Relaxed structures: R-3m Sr2NI(11-20) on P63/mmc MoTe2(0001)

2 cells of Sr2NI(11-20) on 10 of MoTe2(0001), with [1-100] along [11-20]; the film is strained by +3.3% and −1.4% in the plane and −0.2% along its normal. The learned potential PET-MAD placed the film on the substrate, for up to three pairs of terminations. DFT then relaxed up to 6 Å on each side of the interface, with the rest of the substrate held and the rest of the film rigid, and the same atoms of each slab alone.

The interface (18 I, 40 Mo, 18 N, 36 Sr and 80 Te atoms), relaxed in r2SCAN+rVV10:
192
Lattice="-7.0916 0 0 -1.7729 -15.3538 0 0 0 60.48" pbc="T T F"
Te -7.097 -14.33 7.939
Te -3.551 -14.33 7.939
Te -5.324 -11.259 7.939
Te -1.778 -11.259 7.939
Te -7.097 -8.189 7.939
Te -3.551 -8.189 7.939
Te -5.324 -5.118 7.939
Te -1.778 -5.118 7.939
Te -7.097 -2.047 7.939
Te -3.551 -2.047 7.939
Mo -5.326 -13.306 9.729
Mo -1.78 -13.306 9.729
Mo -7.099 -10.235 9.729
Mo -3.553 -10.235 9.729
Mo -5.326 -7.164 9.729
Mo -1.78 -7.164 9.729
Mo -7.099 -4.094 9.729
Mo -3.553 -4.094 9.729
Mo -5.326 -1.023 9.729
Mo -1.78 -1.023 9.729
Te -7.098 -14.33 11.523
Te -3.552 -14.33 11.523
Te -5.325 -11.26 11.523
Te -1.779 -11.26 11.523
Te -7.098 -8.189 11.523
Te -3.552 -8.189 11.523
Te -5.325 -5.118 11.523
Te -1.779 -5.118 11.523
Te -7.097 -2.047 11.523
Te -3.552 -2.047 11.523
Te -5.319 -13.307 15
Te -1.773 -13.307 15
Te -7.092 -10.236 15
Te -3.546 -10.236 15
Te -5.319 -7.165 15
Te -1.773 -7.165 15
Te -7.092 -4.094 15
Te -3.546 -4.094 15
Te -5.319 -1.024 15
Te -1.773 -1.024 15
Mo -7.092 -14.33 16.796
Mo -3.546 -14.33 16.796
Mo -5.319 -11.259 16.796
Mo -1.773 -11.259 16.796
Mo -7.092 -8.189 16.796
Mo -3.546 -8.189 16.796
Mo -5.319 -5.118 16.796
Mo -1.773 -5.118 16.796
Mo -7.092 -2.047 16.796
Mo -3.546 -2.047 16.796
Te -5.319 -13.307 18.591
Te -1.773 -13.307 18.591
Te -7.092 -10.236 18.591
Te -3.546 -10.236 18.591
Te -5.319 -7.165 18.591
Te -1.773 -7.165 18.591
Te -7.092 -4.094 18.591
Te -3.546 -4.094 18.591
Te -5.319 -1.024 18.591
Te -1.773 -1.024 18.591
Te -7.092 -14.33 22.12
Te -3.546 -14.33 22.12
Te -5.319 -11.259 22.12
Te -1.773 -11.259 22.12
Te -7.092 -8.189 22.12
Te -3.546 -8.189 22.12
Te -5.319 -5.118 22.12
Te -1.773 -5.118 22.12
Te -7.092 -2.047 22.12
Te -3.546 -2.047 22.12
Mo -5.319 -13.307 23.915
Mo -1.773 -13.307 23.915
Mo -7.092 -10.236 23.915
Mo -3.546 -10.236 23.915
Mo -5.319 -7.165 23.915
Mo -1.773 -7.165 23.915
Mo -7.092 -4.094 23.915
Mo -3.546 -4.094 23.915
Mo -5.319 -1.024 23.915
Mo -1.773 -1.024 23.915
Te -7.092 -14.33 25.711
Te -3.546 -14.33 25.711
Te -5.319 -11.259 25.711
Te -1.773 -11.259 25.711
Te -7.092 -8.189 25.711
Te -3.546 -8.189 25.711
Te -5.319 -5.118 25.711
Te -1.773 -5.118 25.711
Te -7.092 -2.047 25.711
Te -3.546 -2.047 25.711
Te -5.311 -13.323 29.23
Te -1.771 -13.318 29.236
Te -3.523 -10.26 29.189
Te -7.097 -10.231 29.206
Te -5.324 -7.157 29.193
Te -1.753 -7.158 29.184
Te -7.074 -4.095 29.203
Te -3.543 -4.084 29.216
Te -5.3 -1.017 29.221
Te -1.759 -1.016 29.238
Mo -3.537 -8.193 30.948
Mo -7.092 -14.333 31.028
Mo -1.757 -11.268 31.022
Mo -5.318 -11.246 30.977
Mo -7.087 -8.182 31.009
Mo -5.313 -5.122 31.012
Mo -1.761 -5.118 30.987
Mo -7.063 -2.063 31.003
Mo -3.539 -2.046 31.027
Mo -3.536 -14.326 31.05
Te -5.33 -13.257 32.791
Te -1.762 -13.301 32.838
Te -7.071 -10.23 32.809
Te -3.544 -10.223 32.766
Te -5.277 -7.184 32.769
Te -1.803 -7.17 32.762
Te -7.091 -4.104 32.811
Te -3.533 -4.103 32.789
Te -1.736 -1.056 32.798
Te -5.312 -1.029 32.827
I -4.537 -14.861 35.993
I -7.124 -7.198 36.017
Sr -7.348 -12.179 36.098
Sr -6.895 -2.239 36.066
Sr -4.352 -9.843 36.166
Sr -2.808 -4.57 36.174
N -4.87 -3.389 36.643
N -2.297 -11.021 36.65
I -8.051 -14.885 37.938
N -5.835 -11.036 37.994
I -3.584 -7.206 38.008
N -1.336 -3.374 37.99
Sr -3.518 -12.46 38.134
Sr -3.658 -1.948 38.133
Sr -8.144 -9.623 38.161
Sr -6.117 -4.78 38.162
Sr -7.017 -12.331 40.064
Sr -4.622 -9.766 40.09
Sr -2.552 -4.641 40.091
Sr -7.252 -2.078 40.061
I -4.483 -14.879 40.162
N -2.267 -11.041 40.215
I -7.132 -7.203 40.166
N -4.909 -3.366 40.213
I -8.02 -14.88 42.092
Sr -3.403 -12.349 42.095
N -5.807 -11.042 42.097
Sr -8.207 -9.737 42.095
I -3.587 -7.203 42.092
Sr -6.062 -4.672 42.095
N -1.374 -3.365 42.097
Sr -3.774 -2.06 42.095
I -4.474 -14.88 44.09
Sr -6.949 -12.349 44.092
N -2.261 -11.042 44.095
Sr -4.661 -9.737 44.093
I -7.133 -7.203 44.09
Sr -2.517 -4.672 44.092
N -4.92 -3.365 44.095
Sr -7.32 -2.06 44.093
I -8.02 -14.88 46.087
Sr -3.403 -12.349 46.09
N -5.807 -11.042 46.092
Sr -8.207 -9.737 46.09
I -3.587 -7.203 46.087
Sr -6.062 -4.672 46.09
N -1.374 -3.365 46.092
Sr -3.774 -2.06 46.09
I -4.473 -14.884 48.042
N -2.261 -11.043 47.972
I -7.132 -7.207 48.042
N -4.92 -3.366 47.972
Sr -7.005 -12.318 48.094
Sr -4.602 -9.765 48.093
Sr -2.573 -4.641 48.094
Sr -7.261 -2.088 48.093
Sr -3.464 -12.471 50.048
Sr -8.146 -9.616 50.05
Sr -6.123 -4.794 50.048
Sr -3.713 -1.939 50.05
I -8.018 -14.885 50.195
N -5.804 -11.043 50.22
I -3.586 -7.208 50.195
N -1.372 -3.366 50.22
N -2.258 -11.046 51.553
N -4.918 -3.369 51.553
Sr -7.319 -12.199 52.017
Sr -4.286 -9.895 52.021
Sr -2.887 -4.522 52.017
Sr -6.946 -2.218 52.021
I -4.474 -14.877 52.522
I -7.133 -7.2 52.522

The strained slab of R-3m Sr2NI(11-20) alone (18 I, 18 N and 36 Sr atoms), relaxed in r2SCAN+rVV10:
72
Lattice="-7.0916 0 0 -1.7729 -15.3538 0 0 0 30.24" pbc="T T F"
I -4.476 -14.88 6.675
I -7.135 -7.203 6.675
Sr -7.311 -12.21 7.223
Sr -4.293 -9.88 7.221
Sr -2.879 -4.533 7.223
Sr -6.953 -2.203 7.221
N -2.256 -11.044 7.683
N -4.916 -3.367 7.683
I -8.018 -14.883 8.998
N -5.803 -11.044 8.994
I -3.586 -7.206 8.998
N -1.371 -3.367 8.994
Sr -3.476 -12.475 9.161
Sr -8.129 -9.613 9.159
Sr -6.135 -4.798 9.161
Sr -3.697 -1.935 9.159
Sr -7.011 -12.311 11.126
Sr -4.595 -9.775 11.127
Sr -2.578 -4.634 11.126
Sr -7.254 -2.098 11.127
I -4.473 -14.882 11.159
N -2.258 -11.044 11.247
I -7.133 -7.205 11.159
N -4.917 -3.367 11.247
I -8.018 -14.881 13.121
Sr -3.401 -12.35 13.124
N -5.805 -11.043 13.126
Sr -8.205 -9.737 13.124
I -3.585 -7.204 13.121
Sr -6.061 -4.673 13.124
N -1.372 -3.366 13.126
Sr -3.772 -2.06 13.124
I -4.472 -14.881 15.119
Sr -6.947 -12.35 15.121
N -2.259 -11.043 15.124
Sr -4.659 -9.737 15.122
I -7.131 -7.204 15.119
Sr -2.515 -4.673 15.121
N -4.918 -3.366 15.124
Sr -7.318 -2.06 15.122
I -8.018 -14.881 17.116
Sr -3.401 -12.35 17.119
N -5.805 -11.043 17.121
Sr -8.205 -9.737 17.119
I -3.585 -7.204 17.116
Sr -6.061 -4.673 17.119
N -1.372 -3.366 17.121
Sr -3.772 -2.06 17.119
N -2.259 -11.043 19.001
N -4.918 -3.366 19.001
I -4.471 -14.885 19.071
Sr -7.003 -12.319 19.123
Sr -4.6 -9.765 19.122
I -7.13 -7.208 19.071
Sr -2.571 -4.642 19.123
Sr -7.259 -2.088 19.122
Sr -3.462 -12.472 21.077
Sr -8.144 -9.616 21.079
Sr -6.121 -4.795 21.077
Sr -3.711 -1.939 21.079
I -8.016 -14.885 21.224
N -5.802 -11.043 21.249
I -3.584 -7.208 21.224
N -1.37 -3.367 21.249
N -2.256 -11.046 22.582
N -4.916 -3.369 22.582
Sr -7.317 -12.199 23.046
Sr -4.284 -9.896 23.05
Sr -2.885 -4.522 23.046
Sr -6.944 -2.219 23.05
I -4.472 -14.877 23.551
I -7.131 -7.2 23.551
